Relaxed crystal structures

AgBeAlO3 (R3m), relaxed in r2SCAN:
{"group": "R3m", "cell": {"a": 2.823, "c": 24.938}, "sites": [["Ag", "3a", 0, 0, 0], ["O", "3a", 0, 0, 0.0849], ["Al", "3a", 0, 0, 0.7902], ["O", "3a", 0, 0, 0.4963], ["Be", "3a", 0, 0, 0.5617], ["O", "3a", 0, 0, 0.9145]]}

AgMgAlO3 (R3m), relaxed in r2SCAN:
{"group": "R3m", "cell": {"a": 2.951, "c": 25.732}, "sites": [["Ag", "3a", 0, 0, 0], ["O", "3a", 0, 0, 0.0842], ["Al", "3a", 0, 0, 0.7845], ["O", "3a", 0, 0, 0.4926], ["Mg", "3a", 0, 0, 0.2213], ["O", "3a", 0, 0, 0.9201]]}

BeAuAlO3 (R3m), relaxed in r2SCAN:
{"group": "R3m", "cell": {"a": 2.839, "c": 24.913}, "sites": [["Au", "3a", 0, 0, 0], ["O", "3a", 0, 0, 0.0855], ["Al", "3a", 0, 0, 0.7903], ["O", "3a", 0, 0, 0.4964], ["Be", "3a", 0, 0, 0.562], ["O", "3a", 0, 0, 0.9141]]}

NaZn2AlO4 (I-42m), relaxed in r2SCAN:
{"group": "I-42m", "cell": {"a": 4.824, "c": 8.072}, "sites": [["Al", "2a", 0, 0, 0], ["Na", "2b", 0, 0, 0.5], ["Zn", "4d", 0, 0.5, 0.25], ["O", "8i", 0.2094, 0.2094, 0.1285]]}

NaCd2AlO4 (I-42m), relaxed in r2SCAN:
{"group": "I-42m", "cell": {"a": 5.14, "c": 8.516}, "sites": [["Al", "2a", 0, 0, 0], ["Na", "2b", 0, 0, 0.5], ["Cd", "4d", 0, 0.5, 0.25], ["O", "8i", 0.2054, 0.2054, 0.1121]]}
